Relaxed structures: Si0.78125Ge0.125Sn0.09375/Si0.875Ge0.125 on Si0.875Ge0.125(001)

Each layer is strained to the substrate's lattice, and an alloy is one quasirandom cell.

Bulk Si0.78125Ge0.125Sn0.09375, strained in its (001) plane (4 Ge, 25 Si and 3 Sn atoms), relaxed in r2SCAN+rVV10:
32
Lattice="7.7202 0 0 0 7.7202 0 0 0 11.2574" pbc="T T T"
Si 4.031 0.022 0.59
Si 7.556 0.017 0.599
Ge 3.901 3.853 0.701
Si 7.676 3.857 0.707
Si 1.907 3.932 2.019
Sn 1.935 7.642 1.96
Si 5.793 0.026 2.127
Si 5.81 3.841 2.158
Si 5.793 1.926 3.521
Si 5.774 5.797 3.496
Sn 1.915 2.015 3.63
Ge 1.95 5.693 3.588
Si 3.905 5.794 4.943
Si 4.013 1.913 5.005
Si 7.554 1.933 5.035
Ge 7.674 5.776 4.974
Si 3.907 7.717 6.34
Si 7.677 0.021 6.366
Si 7.665 3.83 6.382
Ge 3.921 3.856 6.361
Si 1.933 0.116 7.638
Si 1.912 3.747 7.669
Si 5.814 3.87 7.793
Si 5.791 7.706 7.778
Si 1.928 1.923 9.138
Si 5.795 1.946 9.12
Si 5.797 5.773 9.125
Sn 1.919 5.802 9.154
Si 3.888 1.934 10.49
Si 7.694 1.951 10.518
Si 4.012 5.797 10.581
Si 7.563 5.776 10.611

A superlattice of the two layers (12 Ge, 79 Si and 5 Sn atoms), relaxed in r2SCAN:
96
Lattice="7.7202 0 0 0 7.7202 0 0 0 33.2497" pbc="T T T"
Si 4.017 7.688 0.612
Si 7.565 7.71 0.592
Ge 3.887 3.913 0.731
Si 7.689 3.891 0.719
Sn 1.926 7.637 1.982
Si 1.902 3.944 2.05
Si 5.798 7.709 2.119
Si 5.813 3.878 2.158
Si 5.794 1.925 3.488
Si 5.779 5.799 3.527
Sn 1.915 2.016 3.643
Ge 1.943 5.697 3.618
Si 4.025 1.913 4.997
Si 7.542 1.934 5.029
Si 3.905 5.796 4.96
Ge 7.673 5.778 5.001
Si 3.909 0.003 6.344
Si 7.673 0.03 6.373
Si 7.661 3.824 6.389
Ge 3.924 3.852 6.365
Si 1.932 0.121 7.638
Si 1.911 3.743 7.671
Si 5.814 3.868 7.8
Si 5.79 7.708 7.783
Si 1.926 1.921 9.138
Si 5.795 1.944 9.123
Si 5.797 5.775 9.126
Sn 1.917 5.803 9.153
Si 3.886 1.932 10.484
Si 7.694 1.947 10.516
Si 4.013 5.797 10.581
Si 7.56 5.779 10.615
Si 4.032 0.026 11.842
Si 7.553 0.02 11.864
Ge 3.904 3.846 11.95
Si 7.672 3.851 11.957
Sn 1.94 7.642 13.215
Si 1.906 3.927 13.257
Si 5.785 0.038 13.389
Si 5.809 3.825 13.411
Si 5.767 5.791 14.72
Si 5.791 1.928 14.811
Ge 1.957 5.681 14.825
Sn 1.921 2.022 14.879
Si 3.915 5.762 16.179
Ge 7.665 5.772 16.178
Si 3.994 1.94 16.295
Si 7.579 1.934 16.307
Si 3.919 3.878 17.602
Si 7.664 3.862 17.619
Si 3.89 7.688 17.566
Si 7.691 7.706 17.595
Si 1.933 3.864 18.893
Si 1.934 7.708 18.903
Si 5.79 3.885 19.013
Si 5.786 7.686 18.968
Si 1.913 1.932 20.24
Si 5.808 1.916 20.296
Si 1.933 5.781 20.274
Si 5.787 5.796 20.36
Si 0.019 1.928 21.638
Ge 3.843 1.929 21.651
Si 0.021 5.786 21.658
Si 3.839 5.786 21.673
Si 0.039 0 22.99
Si 0.012 3.856 23.009
Si 3.85 3.875 23.042
Si 3.823 7.701 23.024
Ge 5.799 0.018 24.36
Si 5.799 3.843 24.362
Si 1.923 3.864 24.389
Si 1.922 7.715 24.388
Si 1.907 1.928 25.721
Si 5.815 1.955 25.748
Si 1.927 5.793 25.749
Ge 5.794 5.764 25.779
Si 0.014 1.934 27.105
Ge 3.848 1.931 27.11
Si 0.037 5.791 27.133
Si 3.824 5.793 27.14
Si 0.012 0.006 28.468
Si 0.03 3.859 28.464
Si 3.831 3.878 28.494
Si 3.85 7.707 28.507
Si 5.805 0.004 29.822
Si 5.799 3.862 29.767
Si 1.916 0.004 29.862
Si 1.921 3.865 29.876
Si 5.823 1.965 31.139
Si 5.801 5.762 31.127
Si 1.899 1.93 31.223
Si 1.919 5.801 31.234
Ge 3.897 1.939 32.542
Si 3.913 5.797 32.51
Si 7.665 5.772 32.54
Si 7.684 1.965 32.574
